Relaxed structures: Fm-3m Rh(100) on Fm-3m Cu(100)

9 cells of Rh(100) on 10 of Cu(100), with [01-1] along [01-2]; the film is strained by −0.8% and −0.8% in the plane and +0.8% along its normal. The learned potential PET-MAD placed the film on the substrate, for up to three pairs of terminations. DFT then relaxed up to 6 Å on each side of the interface, with the rest of the substrate held and the rest of the film rigid, and the same atoms of each slab alone.

The interface (Cu70Rh63), relaxed in r2SCAN+rVV10:
133
Lattice="2.5239 7.5718 0 -7.5718 2.5239 0 0 0 38.4" pbc="T T F"
Cu -5.048 2.523 7.226
Cu -2.524 2.523 7.226
Cu 0 2.523 7.226
Cu -5.048 5.047 7.226
Cu -2.524 5.047 7.226
Cu 0 5.047 7.226
Cu -5.048 7.571 7.226
Cu -2.524 7.57 7.226
Cu 0 7.57 7.226
Cu 2.524 7.571 7.226
Cu -1.263 1.261 8.944
Cu -6.311 3.785 8.944
Cu -3.787 3.785 8.944
Cu -1.263 3.784 8.944
Cu 1.261 3.784 8.944
Cu -3.787 6.308 8.944
Cu -1.263 6.308 8.944
Cu 1.261 6.308 8.944
Cu -3.787 8.832 8.944
Cu -1.263 8.832 8.944
Cu 0.001 0.001 10.722
Cu -5.047 2.525 10.722
Cu -2.523 2.525 10.722
Cu 0.001 2.525 10.722
Cu -5.047 5.049 10.722
Cu -2.523 5.049 10.722
Cu 0.001 5.049 10.722
Cu -5.047 7.573 10.722
Cu -2.523 7.573 10.722
Cu 0.001 7.573 10.722
Cu -3.786 1.262 12.475
Cu -1.262 1.262 12.475
Cu -6.31 3.786 12.475
Cu -3.786 3.786 12.475
Cu -1.262 3.786 12.475
Cu 1.262 3.786 12.475
Cu -3.786 6.31 12.475
Cu -1.262 6.31 12.475
Cu 1.262 6.31 12.475
Cu -3.786 8.834 12.475
Cu -5.025 2.535 14.269
Cu -2.527 2.523 14.278
Cu -0.028 2.522 14.271
Cu -5.051 5.078 14.269
Cu -2.515 5.073 14.283
Cu -0.03 5.053 14.279
Cu -0.011 7.54 14.275
Cu -5.042 7.571 14.278
Cu -2.498 7.557 14.278
Cu -5.039 10.075 14.272
Cu -1.292 1.164 16.032
Cu -6.308 3.812 15.996
Cu 1.173 3.81 16.039
Cu -3.776 3.881 16.043
Cu -3.683 8.819 16.035
Cu -3.745 1.248 16.064
Cu -1.324 3.78 16.084
Cu 1.265 6.255 16.059
Cu -3.775 6.359 16.091
Cu -1.256 6.295 16.222
Cu -4.842 10 17.724
Cu -0.161 2.314 17.764
Cu -2.564 2.484 17.779
Cu -4.947 2.753 17.762
Cu -5.28 5.216 17.801
Cu -5.016 7.613 17.781
Cu -0.15 4.778 17.997
Cu -2.76 5.184 18.008
Cu 0.266 7.345 18.002
Cu -2.31 7.801 18.01
Rh -2.97 1.217 19.93
Rh -1.983 3.674 19.911
Rh 1.324 5.446 19.936
Rh -1.227 6.238 19.869
Rh -3.79 6.986 19.905
Rh -0.428 0.419 19.973
Rh -5.524 1.967 19.96
Rh 0.558 2.9 19.972
Rh -4.54 4.433 19.954
Rh -1.227 2.038 21.822
Rh -3.745 2.838 21.825
Rh -6.269 3.699 21.811
Rh -0.364 4.561 21.798
Rh -2.886 5.359 21.791
Rh -5.405 6.225 21.824
Rh 0.437 7.084 21.799
Rh -2.089 7.885 21.793
Rh -4.607 8.744 21.822
Rh -0.384 0.332 23.722
Rh -2.909 1.168 23.723
Rh -5.428 2.016 23.723
Rh 0.457 2.86 23.722
Rh -2.066 3.702 23.723
Rh -4.587 4.544 23.722
Rh 1.297 5.382 23.723
Rh -1.225 6.221 23.719
Rh -3.741 7.064 23.722
Rh -1.224 2.016 25.651
Rh -3.748 2.857 25.651
Rh -6.271 3.699 25.651
Rh -0.382 4.54 25.651
Rh -2.906 5.381 25.651
Rh -5.43 6.223 25.651
Rh 0.459 7.064 25.651
Rh -2.065 7.905 25.651
Rh -4.589 8.747 25.651
Rh -0.382 0.333 27.56
Rh -2.905 1.175 27.56
Rh -5.429 2.016 27.56
Rh 0.46 2.857 27.56
Rh -2.064 3.699 27.56
Rh -4.588 4.54 27.56
Rh 1.301 5.381 27.56
Rh -1.223 6.223 27.56
Rh -3.747 7.064 27.56
Rh -1.223 2.014 29.463
Rh -3.747 2.855 29.463
Rh -6.271 3.696 29.463
Rh -0.381 4.537 29.463
Rh -2.905 5.379 29.463
Rh -5.429 6.22 29.463
Rh 0.46 7.061 29.463
Rh -2.064 7.903 29.463
Rh -4.588 8.744 29.463
Rh -0.379 0.331 31.291
Rh -2.903 1.172 31.291
Rh -5.427 2.013 31.291
Rh 0.462 2.854 31.291
Rh -2.062 3.696 31.291
Rh -4.586 4.537 31.291
Rh 1.303 5.378 31.291
Rh -1.22 6.22 31.291
Rh -3.744 7.061 31.291

The strained slab of Fm-3m Rh(100) alone (Rh63), relaxed in r2SCAN+rVV10:
63
Lattice="2.5239 7.5718 0 -7.5718 2.5239 0 0 0 25.6" pbc="T T F"
Rh -0.384 0.335 7.105
Rh -2.908 1.176 7.105
Rh -5.432 2.017 7.105
Rh 0.457 2.859 7.105
Rh -2.067 3.7 7.105
Rh -4.59 4.541 7.105
Rh 1.299 5.383 7.105
Rh -1.225 6.224 7.105
Rh -3.749 7.065 7.105
Rh -1.225 2.017 8.961
Rh -3.749 2.859 8.961
Rh -6.273 3.7 8.961
Rh -0.384 4.541 8.961
Rh -2.908 5.383 8.961
Rh -5.432 6.224 8.961
Rh 0.457 7.065 8.961
Rh -2.067 7.907 8.961
Rh -4.591 8.748 8.961
Rh -0.384 0.335 10.871
Rh -2.908 1.176 10.871
Rh -5.432 2.018 10.871
Rh 0.457 2.859 10.871
Rh -2.067 3.7 10.871
Rh -4.591 4.542 10.871
Rh 1.298 5.383 10.871
Rh -1.226 6.224 10.871
Rh -3.749 7.065 10.871
Rh -1.226 2.018 12.801
Rh -3.75 2.859 12.801
Rh -6.274 3.7 12.801
Rh -0.384 4.542 12.801
Rh -2.908 5.383 12.801
Rh -5.432 6.224 12.801
Rh 0.457 7.066 12.801
Rh -2.067 7.907 12.801
Rh -4.591 8.748 12.801
Rh -0.384 0.335 14.71
Rh -2.907 1.177 14.71
Rh -5.431 2.018 14.71
Rh 0.458 2.859 14.71
Rh -2.066 3.7 14.71
Rh -4.59 4.542 14.71
Rh 1.299 5.383 14.71
Rh -1.225 6.224 14.71
Rh -3.749 7.066 14.71
Rh -1.225 2.015 16.613
Rh -3.749 2.857 16.613
Rh -6.273 3.698 16.613
Rh -0.383 4.539 16.613
Rh -2.908 5.38 16.613
Rh -5.431 6.222 16.613
Rh 0.458 7.063 16.613
Rh -2.066 7.904 16.613
Rh -4.59 8.746 16.613
Rh -0.381 0.332 18.442
Rh -2.905 1.173 18.442
Rh -5.429 2.015 18.442
Rh 0.46 2.856 18.442
Rh -2.064 3.697 18.442
Rh -4.588 4.539 18.442
Rh 1.301 5.38 18.442
Rh -1.223 6.221 18.442
Rh -3.746 7.063 18.442
